Relaxed structures from a DFT study of these cases:
- a parallel bilayer of WS2 in AbA BcB stacking; at +4% biaxial strain, sites lettered from the bottom, anions in capitals
- a parallel bilayer of WS2 midway between AbA BcB and AbA CaC stacking; at +4% biaxial strain, sites lettered from the bottom, anions in capitals
- a parallel bilayer of WS2 in AbA AbA stacking; at +4% biaxial strain, sites lettered from the bottom, anions in capitals
- a parallel bilayer of WS2 sliding from AbA BcB to AbA CaC stacking; at +4% biaxial strain, sites lettered from the bottom, anions in capitals
- a parallel bilayer of WS2 with its upper layer shifted 1/6 of the cell's long diagonal from AbA AbA stacking; at +4% biaxial strain, sites lettered from the bottom, anions in capitals
- a parallel bilayer of WS2 with its upper layer shifted 5/12 of the cell's long diagonal from AbA AbA stacking; at +4% biaxial strain, sites lettered from the bottom, anions in capitals

They can include metastable forms, forms that only their symmetry keeps from distorting, and reference structures, such as a clean host or a free molecule. Many lattices were held, and may come from another functional.

A free-standing sheet (2 S and 1 W atoms), relaxed in r2SCAN+rVV10:
3
Lattice="2.8581 -1.6501 0 2.8581 1.6501 0 0 0 18" pbc="T T F"
S 0 0 7.476
W 1.905 0 9
S 0 0 10.524

A free-standing sheet (4 S and 2 W atoms), relaxed in r2SCAN+rVV10:
6
Lattice="2.8581 -1.6501 0 2.8581 1.6501 0 0 0 24" pbc="T T F"
S 0 0 7.087
W 1.905 0 8.611
S 0 0 10.135
S 0 0 13.865
W 1.905 0 15.389
S 0 0 16.913

A free-standing sheet (4 S and 2 W atoms), relaxed in r2SCAN+rVV10 with the layers' lateral shift held:
6
Lattice="2.8581 -1.6501 0 2.8581 1.6501 0 0 0 24" pbc="T T F"
S 0.003 0 7.222
W 1.906 0 8.746
S 5.713 0 10.27
S 0.956 0 13.73
W 2.858 0 15.254
S 0.95 0 16.778

A free-standing sheet (4 S and 2 W atoms), relaxed in r2SCAN+rVV10:
6
Lattice="2.8581 -1.6501 0 2.8581 1.6501 0 0 0 24" pbc="T T F"
S 0 0 7.411
W 1.905 0 8.935
S 0 0 10.459
S 1.905 0 13.542
W 3.811 0 15.065
S 1.905 0 16.589

A free-standing sheet (4 S and 2 W atoms), relaxed in r2SCAN+rVV10 with the layers' lateral shift held:
6
Lattice="2.8581 -1.6501 0 2.8581 1.6501 0 0 0 24" pbc="T T F"
S 5.715 0 7.379
W 1.905 0 8.903
S 0.001 0 10.427
S 2.38 0 13.573
W 4.288 0 15.097
S 2.383 0 16.621

A free-standing sheet (4 S and 2 W atoms), relaxed in r2SCAN+rVV10 with the layers' lateral shift held:
6
Lattice="2.8581 -1.6501 0 2.8581 1.6501 0 0 0 24" pbc="T T F"
S 0 0 7.355
W 1.906 0 8.879
S 0 0 10.402
S 2.858 0 13.598
W 4.764 0 15.121
S 2.858 0 16.645

A free-standing sheet (2 S and 1 W atoms), relaxed in r2SCAN+rVV10:
3
Lattice="2.8381 -1.6501 0 2.8381 1.6501 0 0 0 18" pbc="T T F"
S 5.676 0 7.473
W 1.893 0 9
S 5.676 0 10.527

A free-standing sheet (2 S and 1 W atoms), relaxed in r2SCAN+rVV10:
3
Lattice="2.8781 -1.6501 0 2.8781 1.6501 0 0 0 18" pbc="T T F"
S 0.001 0 7.48
W 1.918 0 9
S 0.001 0 10.52

A free-standing sheet (4 S and 2 W atoms), relaxed in rev-vdW-DF2:
6
Lattice="2.8553 -1.6485 0 2.8553 1.6485 0 0 0 24" pbc="T T F"
S 0 0 7.102
W 1.904 0 8.638
S 0 0 10.175
S 0 0 13.825
W 1.904 0 15.362
S 0 0 16.898

A free-standing sheet (4 S and 2 W atoms), relaxed in rev-vdW-DF2 with the layers' lateral shift held:
6
Lattice="2.8553 -1.6485 0 2.8553 1.6485 0 0 0 24" pbc="T T F"
S 0.003 0 7.233
W 1.904 0 8.769
S 5.707 0 10.305
S 0.955 0 13.695
W 2.855 0 15.231
S 0.949 0 16.767

A free-standing sheet (4 S and 2 W atoms), relaxed in rev-vdW-DF2:
6
Lattice="2.8553 -1.6485 0 2.8553 1.6485 0 0 0 24" pbc="T T F"
S 0 0 7.43
W 1.904 0 8.965
S 0 0 10.502
S 1.904 0 13.499
W 3.807 0 15.034
S 1.904 0 16.57

A free-standing sheet (4 S and 2 W atoms), relaxed in rev-vdW-DF2 with the layers' lateral shift held:
6
Lattice="2.8553 -1.6485 0 2.8553 1.6485 0 0 0 24" pbc="T T F"
S 5.709 0 7.396
W 1.903 0 8.932
S 0.002 0 10.468
S 2.378 0 13.532
W 4.283 0 15.068
S 2.381 0 16.604

A free-standing sheet (4 S and 2 W atoms), relaxed in rev-vdW-DF2 with the layers' lateral shift held:
6
Lattice="2.8553 -1.6485 0 2.8553 1.6485 0 0 0 24" pbc="T T F"
S 0 0 7.371
W 1.904 0 8.907
S 0 0 10.443
S 2.855 0 13.557
W 4.759 0 15.093
S 2.855 0 16.629

A free-standing sheet (2 S and 1 W atoms), relaxed in rev-vdW-DF2:
3
Lattice="2.8553 -1.6485 0 2.8553 1.6485 0 0 0 24" pbc="T T F"
S 0 0 10.465
W 1.904 0 12
S 0 0 13.535

A free-standing sheet (2 S and 1 W atoms), relaxed in rev-vdW-DF2:
3
Lattice="2.8353 -1.6485 0 2.8353 1.6485 0 0 0 18" pbc="T T F"
S 5.67 0 7.461
W 1.891 0 9
S 5.67 0 10.539

A free-standing sheet (2 S and 1 W atoms), relaxed in rev-vdW-DF2:
3
Lattice="2.8753 -1.6485 0 2.8753 1.6485 0 0 0 18" pbc="T T F"
S 0.001 0 7.468
W 1.916 0 9
S 0.001 0 10.532

A free-standing sheet (4 S and 2 W atoms), relaxed in optB86b-vdW:
6
Lattice="2.8537 -1.6476 0 2.8537 1.6476 0 0 0 24" pbc="T T F"
S 0 0 7.099
W 1.902 0 8.635
S 0 0 10.172
S 0 0 13.828
W 1.902 0 15.365
S 0 0 16.901

A free-standing sheet (4 S and 2 W atoms), relaxed in optB86b-vdW with the layers' lateral shift held:
6
Lattice="2.8537 -1.6476 0 2.8537 1.6476 0 0 0 24" pbc="T T F"
S 0.003 0 7.226
W 1.903 0 8.762
S 5.704 0 10.299
S 0.954 0 13.701
W 2.853 0 15.238
S 0.948 0 16.774

A free-standing sheet (4 S and 2 W atoms), relaxed in optB86b-vdW:
6
Lattice="2.8537 -1.6476 0 2.8537 1.6476 0 0 0 24" pbc="T T F"
S 0 0 7.422
W 1.902 0 8.958
S 0 0 10.495
S 1.902 0 13.505
W 3.805 0 15.041
S 1.902 0 16.578

A free-standing sheet (4 S and 2 W atoms), relaxed in optB86b-vdW with the layers' lateral shift held:
6
Lattice="2.8537 -1.6476 0 2.8537 1.6476 0 0 0 24" pbc="T T F"
S 5.706 0 7.386
W 1.902 0 8.923
S 0.002 0 10.459
S 2.377 0 13.541
W 4.281 0 15.077
S 2.379 0 16.614

A free-standing sheet (4 S and 2 W atoms), relaxed in optB86b-vdW with the layers' lateral shift held:
6
Lattice="2.8537 -1.6476 0 2.8537 1.6476 0 0 0 24" pbc="T T F"
S 0 0 7.361
W 1.903 0 8.897
S 0 0 10.434
S 2.854 0 13.566
W 4.756 0 15.103
S 2.853 0 16.639

A free-standing sheet (2 S and 1 W atoms), relaxed in optB86b-vdW:
3
Lattice="2.8537 -1.6476 0 2.8537 1.6476 0 0 0 24" pbc="T T F"
S 0 0 10.464
W 1.902 0 12
S 0 0 13.536

A free-standing sheet (2 S and 1 W atoms), relaxed in optB86b-vdW:
3
Lattice="2.8337 -1.6476 0 2.8337 1.6476 0 0 0 18" pbc="T T F"
S 5.667 0 7.46
W 1.89 0 9
S 5.667 0 10.54

A free-standing sheet (2 S and 1 W atoms), relaxed in optB86b-vdW:
3
Lattice="2.8736 -1.6476 0 2.8736 1.6476 0 0 0 18" pbc="T T F"
S 0.001 0 7.468
W 1.915 0 9
S 0.001 0 10.532

A free-standing sheet (4 S and 2 W atoms), relaxed in LDA:
6
Lattice="2.8199 -1.6281 0 2.8199 1.6281 0 0 0 24" pbc="T T F"
S 0 0 7.127
W 1.88 0 8.647
S 0 0 10.168
S 0 0 13.832
W 1.88 0 15.353
S 0 0 16.873

A free-standing sheet (4 S and 2 W atoms), relaxed in LDA with the layers' lateral shift held:
6
Lattice="2.8199 -1.6281 0 2.8199 1.6281 0 0 0 24" pbc="T T F"
S 0.002 0 7.279
W 1.88 0 8.799
S 5.637 0 10.32
S 0.942 0 13.68
W 2.82 0 15.201
S 0.938 0 16.721

A free-standing sheet (4 S and 2 W atoms), relaxed in LDA:
6
Lattice="2.8199 -1.6281 0 2.8199 1.6281 0 0 0 24" pbc="T T F"
S 0 0 7.523
W 1.88 0 9.042
S 0 0 10.565
S 1.88 0 13.436
W 3.76 0 14.957
S 1.88 0 16.477

A free-standing sheet (4 S and 2 W atoms), relaxed in LDA with the layers' lateral shift held:
6
Lattice="2.8199 -1.6281 0 2.8199 1.6281 0 0 0 24" pbc="T T F"
S 5.638 0 7.482
W 1.88 0 9.002
S 0.002 0 10.524
S 2.349 0 13.477
W 4.23 0 14.998
S 2.351 0 16.518

A free-standing sheet (4 S and 2 W atoms), relaxed in LDA with the layers' lateral shift held:
6
Lattice="2.8199 -1.6281 0 2.8199 1.6281 0 0 0 24" pbc="T T F"
S 0 0 7.45
W 1.88 0 8.971
S 0 0 10.492
S 2.82 0 13.508
W 4.7 0 15.029
S 2.82 0 16.55

A free-standing sheet (2 S and 1 W atoms), relaxed in LDA:
3
Lattice="2.8199 -1.6281 0 2.8199 1.6281 0 0 0 24" pbc="T T F"
S 0 0 10.48
W 1.88 0 12
S 0 0 13.52

A free-standing sheet (2 S and 1 W atoms), relaxed in LDA:
3
Lattice="2.8001 -1.6281 0 2.8001 1.6281 0 0 0 18" pbc="T T F"
S 5.6 0 7.476
W 1.868 0 9
S 5.6 0 10.524

A free-standing sheet (2 S and 1 W atoms), relaxed in LDA:
3
Lattice="2.8396 -1.6281 0 2.8396 1.6281 0 0 0 18" pbc="T T F"
S 0.001 0 7.484
W 1.892 0 9
S 0.001 0 10.516

A free-standing sheet (4 S and 2 W atoms), relaxed in r2SCAN+rVV10 with the layers' lateral shift held:
6
Lattice="2.8581 -1.6501 0 2.8581 1.6501 0 0 0 24" pbc="T T F"
S 2.858 1.647 7.296
W 1.906 -0.001 8.82
S 2.858 -1.646 10.344
S 2.858 0.409 13.656
W 4.764 0.413 15.18
S 2.858 0.416 16.704
